Relaxed structures from a DFT study of these cases:
- a Si vacancy with added 2 H near the interface of Si3N4 on Si(001)
- a Si vacancy near the interface of Si3N4 on Si(001)

They can include metastable forms and reference structures, such as a clean host or a free molecule. Learned potentials proposed many of the starting structures, and made any amorphous part.

A periodic cell (H20N72Si162, charge -4), relaxed in r2SCAN:
254
Lattice="11.5491 0 0 0 11.5491 0 0.5542 0.4135 28.1478" pbc="T T T"
N 6.846 3.532 0.01
N 11.386 5.025 0.063
Si 6.564 8.944 0.059
N 6.552 10.631 0.116
H 0.149 5.953 0.32
N 4.031 3.923 0.448
N 4.154 0.209 0.562
Si 9.706 0.456 0.8
Si 9.917 4.563 0.985
Si 9.715 8.459 0.978
Si 2.471 3.462 1.146
Si 5.632 3.797 1.213
Si 2.542 11.516 1.241
Si 2.818 7.735 1.325
Si 5.64 11.413 1.416
Si 5.202 7.828 1.544
Si 9.968 2.38 2.215
Si 2.131 5.676 2.34
Si 9.774 6.401 2.372
Si 5.886 5.804 2.504
Si 9.633 10.218 2.47
Si 5.984 1.923 2.574
Si 2.156 9.64 2.574
Si 2.26 1.808 2.695
Si 5.715 9.674 2.924
Si 8.032 2.18 3.711
Si 0.189 6.06 3.695
Si 0.198 2.162 3.781
Si 7.873 6.053 3.757
Si 0.097 9.893 3.761
Si 3.965 5.79 3.883
Si 7.827 9.856 3.933
Si 4.135 1.951 4.044
Si 3.837 9.736 4.216
Si 0.194 4.125 5.111
Si 7.935 4.093 5.119
Si 0.182 7.932 5.138
Si 0.167 0.24 5.188
Si 7.896 0.283 5.208
Si 7.854 7.895 5.227
Si 4.045 3.945 5.307
Si 3.947 7.709 5.333
Si 4.004 0.135 5.479
Si 9.841 4.086 6.517
Si 9.814 7.868 6.528
Si 9.812 0.208 6.582
Si 2.066 4.043 6.579
Si 6.023 4.058 6.564
Si 2.018 7.849 6.628
Si 5.937 7.854 6.6
Si 2.014 0.206 6.684
Si 6.013 0.207 6.671
Si 9.82 2.178 7.901
Si 9.82 5.981 7.933
Si 9.807 9.786 7.896
Si 2.054 2.159 7.984
Si 5.979 2.168 7.972
Si 2.062 5.944 7.977
Si 5.971 5.953 7.966
Si 2.07 9.778 7.972
Si 5.977 9.777 7.962
Si 4.018 2.169 9.298
Si 7.921 2.191 9.305
Si 11.69 2.176 9.34
Si 4.016 5.978 9.305
Si 7.896 5.996 9.314
Si 11.715 5.968 9.349
Si 4.022 9.788 9.301
Si 7.91 9.764 9.301
Si 11.692 9.754 9.314
Si 4.022 0.199 10.594
Si 7.915 0.202 10.561
Si 11.688 0.177 10.58
Si 4.013 4.083 10.693
Si 7.889 4.108 10.713
Si 11.729 4.089 10.746
Si 4.02 7.877 10.718
Si 7.874 7.88 10.739
Si 11.736 7.868 10.758
Si 2.061 0.203 11.896
Si 5.989 0.228 11.872
Si 5.933 4.167 12.046
Si 9.797 11.681 11.958
Si 9.805 4.076 12.097
Si 2.123 4.153 12.105
Si 9.798 7.787 12.109
Si 2.127 7.895 12.147
Si 5.929 7.898 12.111
Si 2.02 2.109 13.237
Si 6.016 2.147 13.201
Si 9.808 2.058 13.28
Si 9.795 9.763 13.347
Si 5.936 9.949 13.316
Si 2.123 9.94 13.371
Si 9.809 5.912 13.611
Si 2.21 6.015 13.612
Si 5.835 6.008 13.556
H 3.142 2.033 14.2
H 4.913 2.143 14.193
Si 7.88 1.997 14.546
Si 11.706 2.013 14.606
Si 7.859 9.741 14.671
Si 11.716 9.779 14.702
Si 4.049 10.432 14.676
Si 7.779 5.824 14.902
Si 11.804 5.901 14.979
Si 4.049 6.081 15.17
Si 4.118 8.455 15.866
Si 7.827 11.691 15.953
Si 11.65 11.698 16.027
Si 7.817 3.713 16.1
Si 11.777 3.762 16.135
Si 7.753 7.848 16.123
Si 11.853 7.962 16.229
Si 4.011 0.639 16.388
Si 3.986 3.078 16.573
H 9.602 9.763 17.18
Si 9.685 0.668 17.289
Si 9.797 3.145 17.258
Si 9.733 8.267 17.279
Si 5.876 8.513 17.431
Si 2.382 8.667 17.377
Si 6.031 11.628 17.482
Si 1.97 11.729 17.468
Si 6.137 3.045 17.684
Si 1.853 3.132 17.795
N 6.1 10.053 18.251
N 2.079 10.183 18.31
N 2.772 7.404 18.535
N 6.455 1.415 18.559
N 1.467 1.506 18.566
H 6.297 6.521 18.59
N 5.649 7.301 18.678
N 9.8 3.953 18.887
N 6.653 4.247 18.95
H 11.586 7.127 18.892
H 6.873 9.995 18.924
N 1.35 4.418 18.967
N 4.026 5.053 19.442
Si 4.18 6.78 19.364
Si 9.882 11.123 19.415
Si 1.361 7.289 19.519
N 11.093 9.859 19.48
Si 9.797 8.668 19.59
Si 8.226 4.015 19.682
Si 11.331 4.182 19.759
Si 1.21 10.093 19.816
Si 0.677 1.278 20.115
N 8.697 10.017 20.101
Si 5.372 4.232 20.164
Si 2.482 4.84 20.243
Si 6.468 1.62 20.266
N 10.57 0.774 20.378
H 9.956 1.564 20.545
N 1.602 8.672 20.567
N 5.121 2.637 20.706
N 7.837 2.593 20.682
N 0.441 2.852 20.687
N 1.758 6.282 20.798
H 3.997 10.2 20.883
N 1.533 11.465 20.873
N 9.297 7.728 20.993
N 8.39 5.028 21.093
H 6.116 8.621 21.057
N 4.165 7.135 21.168
N 10.957 5.039 21.27
Si 2.58 7.671 21.517
N 6.01 0.513 21.555
H 6.512 5.738 21.567
Si 8.34 9.175 21.588
N 5.783 5.039 21.655
Si 9.599 6.119 21.675
N 3.087 4.327 21.808
N 6.613 9.164 21.763
N 3.985 10.36 21.892
Si 8.285 3.589 22.024
Si 11.239 3.473 22.06
Si 4.882 1.75 22.158
Si 4.291 5.659 22.184
Si 2.64 11.429 22.237
Si 5.698 10.527 22.307
N 3.166 1.53 22.374
N 9.774 2.796 22.433
H 11.595 8.696 22.425
Si 2.5 3.068 22.832
H 11.023 11.552 22.796
N 2.418 8.042 23.11
N 11.311 7.951 23.051
N 0.817 3.016 23.227
N 8.965 9.519 23.222
N 9.293 6.392 23.419
N 7.965 3.793 23.74
N 5.437 2.003 23.818
Si 9.818 8.065 23.821
N 2.105 10.802 23.825
N 10.895 11.502 23.808
N 8.219 0.924 23.86
Si 9.088 2.403 23.931
N 4.223 5.913 23.896
Si 1.106 7.402 23.926
N 6.051 10.787 24.015
N 1.357 5.759 24.08
H 4.445 7.894 24.232
Si 9.23 11.059 24.171
Si 2.671 9.209 24.316
Si 6.583 0.851 24.44
N 3.082 3.499 24.369
H 0.599 5.243 24.519
Si 8.391 5.312 24.487
Si 2.829 5.174 24.728
N 4.306 8.788 24.693
Si 11.971 2.715 24.845
Si 0.802 11.512 24.775
N 7.04 6.285 24.882
Si 5.494 5.617 25.006
N 10.265 2.482 25.098
Si 4.467 2.771 25.065
N 1.404 8.399 25.325
Si 5.559 9.737 25.297
N 1.292 1.462 25.528
N 10.095 8.378 25.547
N 5.236 4.118 25.782
N 8.808 10.816 25.847
N 11.94 4.064 25.896
N 9.119 4.876 26.016
N 11.892 10.688 26.145
N 6.574 0.986 26.182
N 3.925 1.705 26.305
Si 10.303 3.708 26.263
N 6.979 8.822 26.266
Si 11.664 9.012 26.265
Si 8.815 9.205 26.35
Si 6.761 7.064 26.438
N 2.81 5.322 26.467
N 4.74 10.554 26.518
N 5.186 6.501 26.553
Si 2.307 1.7 26.936
Si 5.035 0.609 27
H 4.05 10.009 27.019
Si 8.003 11.923 27.028
Si 4.436 5.045 27.061
Si 1.413 4.561 27.15
H 10.267 3.256 27.649
Si 8.584 5.08 27.688
N 7.789 6.577 27.674
Si 11.995 11.062 27.829
N 9.042 1.322 27.873
N 2.06 3.168 27.916
H 2.985 8.343 28.041
N 11.6 9.226 28.024
N 2.04 11.868 27.983
H 7.737 2.977 28.105
H 8.366 7.309 28.078
N 8.841 8.992 28.056

A periodic cell (H20N72Si162, charge -3, net moment 1 μB), relaxed in r2SCAN:
254
Lattice="11.5491 0 0 0 11.5491 0 0.5542 0.4135 28.1478" pbc="T T T"
N 6.854 3.527 0.018
Si 6.565 8.941 0.05
N 11.394 5.022 0.071
N 6.559 10.629 0.121
H 0.134 5.967 0.296
N 4.034 3.924 0.452
N 4.158 0.212 0.568
Si 9.711 0.454 0.796
Si 9.922 4.559 0.982
Si 9.717 8.459 0.974
Si 2.475 3.459 1.142
Si 5.635 3.796 1.211
Si 2.547 11.515 1.24
Si 2.817 7.731 1.324
Si 5.646 11.411 1.414
Si 5.206 7.831 1.543
Si 9.967 2.375 2.214
Si 2.128 5.67 2.337
Si 9.772 6.395 2.372
Si 5.884 5.805 2.502
Si 9.631 10.211 2.472
Si 5.987 1.921 2.574
Si 2.16 9.638 2.575
Si 2.263 1.808 2.698
Si 5.714 9.675 2.926
Si 8.032 2.178 3.715
Si 0.189 6.062 3.693
Si 0.2 2.162 3.781
Si 7.871 6.055 3.758
Si 0.097 9.894 3.76
Si 3.964 5.784 3.882
Si 7.824 9.857 3.94
Si 4.139 1.946 4.049
Si 3.838 9.739 4.218
Si 0.188 4.125 5.108
Si 7.931 4.094 5.116
Si 0.176 7.933 5.133
Si 0.165 0.24 5.186
Si 7.89 0.284 5.211
Si 7.849 7.894 5.228
Si 4.043 3.942 5.304
Si 3.946 7.708 5.324
Si 4.001 0.135 5.485
Si 9.834 4.088 6.514
Si 9.81 7.869 6.527
Si 9.807 0.209 6.58
Si 2.062 4.047 6.573
Si 6.019 4.056 6.562
Si 2.017 7.853 6.619
Si 5.932 7.852 6.598
Si 2.01 0.212 6.684
Si 6.01 0.205 6.675
Si 9.813 2.179 7.901
Si 9.815 5.982 7.934
Si 9.804 9.787 7.895
Si 2.043 2.165 7.984
Si 5.976 2.167 7.974
Si 2.056 5.947 7.972
Si 5.966 5.953 7.965
Si 2.065 9.78 7.969
Si 5.972 9.775 7.964
Si 4.01 2.174 9.295
Si 7.915 2.187 9.306
Si 11.682 2.18 9.34
Si 4.01 5.982 9.301
Si 7.891 5.992 9.314
Si 11.709 5.972 9.347
Si 4.017 9.791 9.3
Si 7.908 9.76 9.299
Si 11.688 9.758 9.311
Si 4.016 0.203 10.589
Si 7.914 0.196 10.557
Si 11.686 0.181 10.58
Si 4.003 4.087 10.689
Si 7.883 4.106 10.712
Si 11.718 4.093 10.743
Si 4.015 7.88 10.715
Si 7.87 7.877 10.737
Si 11.73 7.873 10.752
Si 2.059 0.21 11.898
Si 5.987 0.226 11.865
Si 5.923 4.165 12.043
Si 9.795 11.68 11.958
Si 9.797 4.078 12.097
Si 2.112 4.157 12.099
Si 9.794 7.787 12.108
Si 2.119 7.9 12.141
Si 5.924 7.898 12.111
Si 2.016 2.118 13.237
Si 6.011 2.142 13.195
Si 9.803 2.058 13.279
Si 9.792 9.763 13.347
Si 5.931 9.951 13.314
Si 2.119 9.943 13.369
Si 9.804 5.913 13.612
Si 2.197 6.019 13.601
Si 5.834 6.006 13.553
H 3.136 2.07 14.204
H 4.901 2.119 14.177
Si 7.873 1.997 14.544
Si 11.702 2.014 14.604
Si 7.855 9.742 14.668
Si 11.712 9.778 14.701
Si 4.046 10.431 14.676
Si 7.776 5.823 14.902
Si 11.799 5.902 14.978
Si 4.037 6.082 15.15
Si 4.118 8.454 15.867
Si 7.828 11.692 15.951
Si 11.648 11.7 16.025
Si 7.818 3.712 16.099
Si 11.778 3.763 16.133
Si 7.753 7.849 16.12
Si 11.852 7.961 16.228
Si 4.013 0.64 16.392
Si 3.99 3.073 16.589
H 9.605 9.763 17.165
Si 9.685 0.667 17.288
Si 9.798 3.147 17.259
Si 9.733 8.268 17.28
Si 5.878 8.51 17.431
Si 2.382 8.666 17.379
Si 6.034 11.627 17.484
Si 1.968 11.73 17.467
Si 6.143 3.043 17.69
Si 1.853 3.134 17.797
N 6.103 10.05 18.248
N 2.078 10.184 18.305
N 2.772 7.402 18.533
N 6.46 1.413 18.559
N 1.466 1.508 18.563
H 6.3 6.518 18.59
N 5.647 7.296 18.67
N 9.802 3.953 18.885
N 6.656 4.245 18.95
H 11.587 7.127 18.891
H 6.872 9.991 18.925
N 1.352 4.418 18.966
N 4.028 5.051 19.441
Si 4.181 6.778 19.364
Si 9.883 11.123 19.417
Si 1.362 7.288 19.52
N 11.095 9.859 19.477
Si 9.798 8.67 19.592
Si 8.228 4.015 19.684
Si 11.333 4.182 19.76
Si 1.211 10.094 19.816
Si 0.68 1.279 20.116
N 8.698 10.018 20.102
Si 5.373 4.231 20.166
Si 2.485 4.839 20.245
Si 6.472 1.619 20.269
N 10.573 0.776 20.376
H 9.958 1.565 20.549
N 1.605 8.673 20.565
N 5.125 2.635 20.706
N 7.84 2.593 20.683
N 0.445 2.853 20.688
N 1.761 6.282 20.798
H 3.999 10.195 20.886
N 1.537 11.465 20.871
N 9.299 7.729 20.993
N 8.393 5.028 21.094
H 6.114 8.612 21.069
N 4.168 7.135 21.166
N 10.96 5.039 21.27
Si 2.583 7.671 21.517
N 6.014 0.513 21.558
H 6.515 5.737 21.566
Si 8.341 9.175 21.59
N 5.787 5.039 21.655
Si 9.602 6.12 21.675
N 3.091 4.327 21.81
N 6.615 9.163 21.767
N 3.987 10.36 21.895
Si 8.288 3.589 22.026
Si 11.242 3.474 22.061
Si 4.885 1.749 22.16
Si 4.295 5.66 22.185
Si 2.642 11.43 22.236
Si 5.7 10.526 22.309
N 3.168 1.53 22.375
N 9.777 2.796 22.435
H 11.598 8.697 22.425
Si 2.503 3.068 22.833
H 11.026 11.551 22.798
N 2.422 8.042 23.11
N 11.314 7.952 23.052
N 0.82 3.016 23.229
N 8.967 9.519 23.225
N 9.296 6.393 23.42
N 7.968 3.794 23.743
N 5.439 2.002 23.821
Si 9.821 8.065 23.821
N 2.107 10.803 23.825
N 10.897 11.503 23.81
N 8.222 0.924 23.864
Si 9.09 2.403 23.933
N 4.227 5.913 23.898
Si 1.109 7.402 23.925
N 6.053 10.787 24.018
N 1.36 5.759 24.08
H 4.447 7.894 24.238
Si 9.233 11.06 24.172
Si 2.673 9.21 24.315
Si 6.585 0.851 24.441
N 3.085 3.498 24.372
H 0.6 5.242 24.512
Si 8.395 5.313 24.486
Si 2.832 5.174 24.728
N 4.306 8.788 24.7
Si 11.974 2.715 24.846
Si 0.805 11.512 24.774
N 7.044 6.287 24.887
Si 5.498 5.617 25.007
N 10.267 2.481 25.101
Si 4.47 2.771 25.066
N 1.407 8.398 25.326
Si 5.558 9.739 25.299
N 1.293 1.461 25.533
N 10.099 8.376 25.549
N 5.24 4.118 25.785
N 11.944 4.063 25.899
N 8.813 10.816 25.851
N 9.122 4.878 26.019
N 11.895 10.687 26.146
N 6.577 0.985 26.186
N 3.927 1.708 26.31
Si 10.306 3.708 26.263
N 6.982 8.822 26.278
Si 11.668 9.01 26.262
Si 6.764 7.061 26.442
Si 8.821 9.205 26.351
N 2.813 5.32 26.47
N 4.745 10.554 26.527
N 5.189 6.501 26.558
Si 2.308 1.7 26.937
Si 5.038 0.611 27
H 4.04 10.015 27.012
Si 8.006 11.922 27.028
Si 1.417 4.561 27.15
Si 4.439 5.045 27.06
H 10.27 3.258 27.651
Si 8.586 5.078 27.687
N 7.788 6.574 27.684
Si 11.999 11.06 27.825
N 9.041 1.321 27.882
N 2.06 3.168 27.924
H 2.989 8.337 28.04
N 11.605 9.227 28.027
N 2.041 11.869 27.989
H 7.745 2.973 28.112
H 8.372 7.306 28.078
N 8.844 8.989 28.059

A periodic cell (H20N72Si162, charge -2), relaxed in r2SCAN:
254
Lattice="11.5491 0 0 0 11.5491 0 0.5542 0.4135 28.1478" pbc="T T T"
N 6.86 3.528 0.023
Si 6.562 8.945 0.039
N 11.397 5.025 0.084
N 6.556 10.634 0.118
H 0.119 5.98 0.286
N 4.037 3.929 0.458
N 4.157 0.221 0.567
Si 9.712 0.453 0.799
Si 9.919 4.556 0.976
Si 9.717 8.464 0.968
Si 2.478 3.459 1.142
Si 5.64 3.795 1.211
Si 2.549 11.519 1.236
Si 2.815 7.726 1.327
Si 5.646 11.412 1.409
Si 5.211 7.832 1.544
Si 9.964 2.366 2.22
Si 2.127 5.663 2.342
Si 9.767 6.386 2.373
Si 5.882 5.804 2.506
Si 9.63 10.2 2.482
Si 5.99 1.916 2.578
Si 2.166 9.639 2.577
Si 2.266 1.806 2.704
Si 5.715 9.678 2.927
Si 8.032 2.162 3.732
Si 0.185 6.052 3.698
Si 0.199 2.148 3.792
Si 7.869 6.047 3.77
Si 0.1 9.884 3.769
Si 3.965 5.769 3.89
Si 7.822 9.848 3.954
Si 4.143 1.93 4.06
Si 3.842 9.733 4.224
Si 0.183 4.11 5.116
Si 7.928 4.081 5.125
Si 0.169 7.921 5.137
Si 0.165 0.224 5.2
Si 7.893 0.268 5.234
Si 7.845 7.882 5.239
Si 4.045 3.928 5.309
Si 3.946 7.697 5.324
Si 4.004 0.121 5.5
Si 9.829 4.067 6.526
Si 9.807 7.852 6.537
Si 9.81 0.182 6.609
Si 2.061 4.031 6.576
Si 6.018 4.033 6.572
Si 2.017 7.841 6.619
Si 5.927 7.833 6.609
Si 2.012 0.202 6.699
Si 6.011 0.184 6.695
Si 9.82 2.159 7.925
Si 9.817 5.963 7.946
Si 9.813 9.751 7.934
Si 5.975 2.147 7.992
Si 2.038 2.153 8.001
Si 2.048 5.933 7.977
Si 5.961 5.93 7.98
Si 2.063 9.761 7.981
Si 5.967 9.751 7.985
Si 4.008 2.155 9.313
Si 7.915 2.158 9.321
Si 3.999 5.948 9.314
Si 7.891 5.959 9.324
Si 7.901 9.722 9.324
Si 4.011 9.775 9.319
Si 11.687 2.159 9.371
Si 11.708 5.932 9.363
Si 11.706 9.739 9.351
Si 3.991 0.183 10.611
Si 7.924 0.164 10.569
Si 11.725 0.164 10.621
Si 3.974 4.062 10.715
Si 7.891 4.079 10.726
Si 4.006 7.848 10.719
Si 11.747 4.068 10.777
Si 7.865 7.828 10.763
Si 11.738 7.825 10.769
Si 5.984 0.19 11.856
Si 2.074 0.271 11.983
Si 5.917 4.106 12.04
Si 9.809 11.675 11.966
Si 9.809 4.058 12.105
Si 5.903 7.846 12.133
Si 9.8 7.784 12.124
Si 2.116 3.993 12.18
Si 2.126 7.846 12.166
Si 5.985 2.093 13.2
Si 9.84 2.048 13.297
Si 2.106 9.907 13.342
Si 5.943 9.906 13.302
Si 9.803 9.764 13.363
Si 2.342 2.049 13.49
Si 2.172 5.92 13.619
Si 5.851 5.925 13.588
Si 9.809 5.908 13.607
H 4.759 2.001 14.045
Si 7.874 1.989 14.521
Si 11.812 2.006 14.534
Si 4.043 10.258 14.64
Si 7.857 9.749 14.672
Si 11.727 9.799 14.714
Si 7.802 5.838 14.92
Si 11.781 5.913 14.994
Si 4.023 6.02 15.195
H 3.833 3.176 15.301
Si 4.132 8.361 15.937
Si 7.804 11.709 15.948
Si 11.677 11.745 16.021
Si 4.02 0.562 16.145
Si 7.844 3.718 16.065
Si 11.729 3.754 16.075
Si 7.76 7.868 16.14
Si 11.854 7.984 16.237
Si 3.975 3.79 16.654
H 9.611 9.786 17.145
Si 9.683 0.665 17.259
Si 9.793 3.139 17.257
Si 9.742 8.293 17.289
Si 2.377 8.708 17.395
Si 5.946 11.674 17.406
Si 2.051 11.789 17.403
Si 5.901 8.55 17.47
Si 6.143 3.167 17.628
Si 1.81 3.282 17.732
N 6.099 10.117 18.237
N 2.105 10.245 18.289
N 6.29 1.526 18.477
N 1.615 1.628 18.507
N 2.773 7.444 18.551
H 6.337 6.593 18.69
N 5.658 7.35 18.72
N 9.805 3.984 18.865
N 6.651 4.313 18.932
N 1.333 4.516 18.942
H 11.58 7.179 18.904
H 6.885 10.09 18.898
N 4.02 5.097 19.445
Si 4.18 6.83 19.39
Si 9.919 11.156 19.383
Si 1.356 7.336 19.532
N 11.12 9.886 19.457
Si 9.817 8.708 19.598
Si 8.226 4.053 19.654
Si 11.33 4.238 19.746
Si 1.234 10.144 19.795
Si 0.769 1.358 20.046
N 8.739 10.07 20.116
N 10.654 0.857 20.244
Si 6.422 1.677 20.209
Si 5.379 4.295 20.172
Si 2.467 4.89 20.252
H 10.035 1.648 20.383
N 7.827 2.613 20.621
N 1.616 8.728 20.567
N 5.112 2.703 20.705
N 0.493 2.916 20.66
N 1.747 6.33 20.812
N 1.573 11.528 20.828
H 3.997 10.231 20.874
N 9.3 7.759 20.988
H 6.141 8.683 21.01
N 8.392 5.044 21.075
N 4.16 7.172 21.181
N 10.952 5.065 21.264
N 5.997 0.559 21.512
Si 2.579 7.718 21.523
H 6.51 5.8 21.585
Si 8.352 9.214 21.585
N 5.787 5.095 21.66
Si 9.593 6.144 21.666
N 6.623 9.211 21.739
N 3.085 4.373 21.812
N 3.989 10.391 21.884
Si 11.247 3.487 22.037
Si 8.296 3.589 21.984
Si 4.888 1.792 22.149
Si 4.287 5.7 22.195
Si 2.65 11.47 22.22
Si 5.703 10.569 22.282
N 3.174 1.569 22.367
N 9.783 2.784 22.386
H 11.597 8.72 22.429
Si 2.504 3.103 22.826
H 11.028 11.566 22.794
N 11.313 7.973 23.053
N 2.419 8.069 23.116
N 0.819 3.04 23.215
N 8.964 9.537 23.228
N 9.287 6.413 23.41
N 7.985 3.806 23.705
N 5.442 2.028 23.815
Si 9.818 8.082 23.816
N 2.104 10.834 23.81
N 10.895 11.52 23.805
N 8.224 0.94 23.856
Si 9.102 2.414 23.898
N 4.22 5.939 23.909
Si 1.109 7.428 23.929
N 6.054 10.816 23.999
N 1.357 5.785 24.091
H 4.442 7.92 24.23
Si 9.231 11.075 24.169
Si 2.673 9.242 24.311
Si 6.588 0.876 24.435
N 3.08 3.521 24.371
H 0.592 5.268 24.513
Si 8.391 5.323 24.468
Si 2.827 5.196 24.735
N 4.305 8.814 24.694
Si 11.981 2.737 24.833
Si 0.802 11.533 24.767
N 7.042 6.295 24.883
Si 5.494 5.633 25.009
N 10.274 2.504 25.071
Si 4.466 2.789 25.06
N 1.41 8.427 25.328
Si 5.56 9.765 25.28
N 1.292 1.48 25.53
N 10.1 8.389 25.548
N 5.239 4.132 25.787
N 8.813 10.831 25.85
N 11.944 4.076 25.9
N 9.114 4.883 26.005
N 11.889 10.709 26.143
N 6.579 1.002 26.183
Si 10.303 3.718 26.245
N 3.926 1.724 26.309
N 6.985 8.834 26.278
Si 11.666 9.03 26.256
Si 8.822 9.218 26.347
Si 6.768 7.07 26.438
N 2.813 5.331 26.48
N 4.752 10.573 26.518
N 5.192 6.512 26.565
Si 2.307 1.711 26.934
Si 5.039 0.629 26.995
H 4.04 10.031 26.99
Si 8.004 11.931 27.025
Si 4.441 5.056 27.064
Si 1.416 4.57 27.153
H 10.252 3.252 27.628
Si 8.585 5.08 27.675
N 7.79 6.578 27.683
Si 11.998 11.072 27.821
N 9.036 1.321 27.895
N 2.057 3.176 27.932
H 2.99 8.326 28.043
N 11.604 9.242 28.024
N 2.039 11.878 27.99
H 7.754 2.973 28.118
H 8.382 7.308 28.071
N 8.844 8.996 28.058
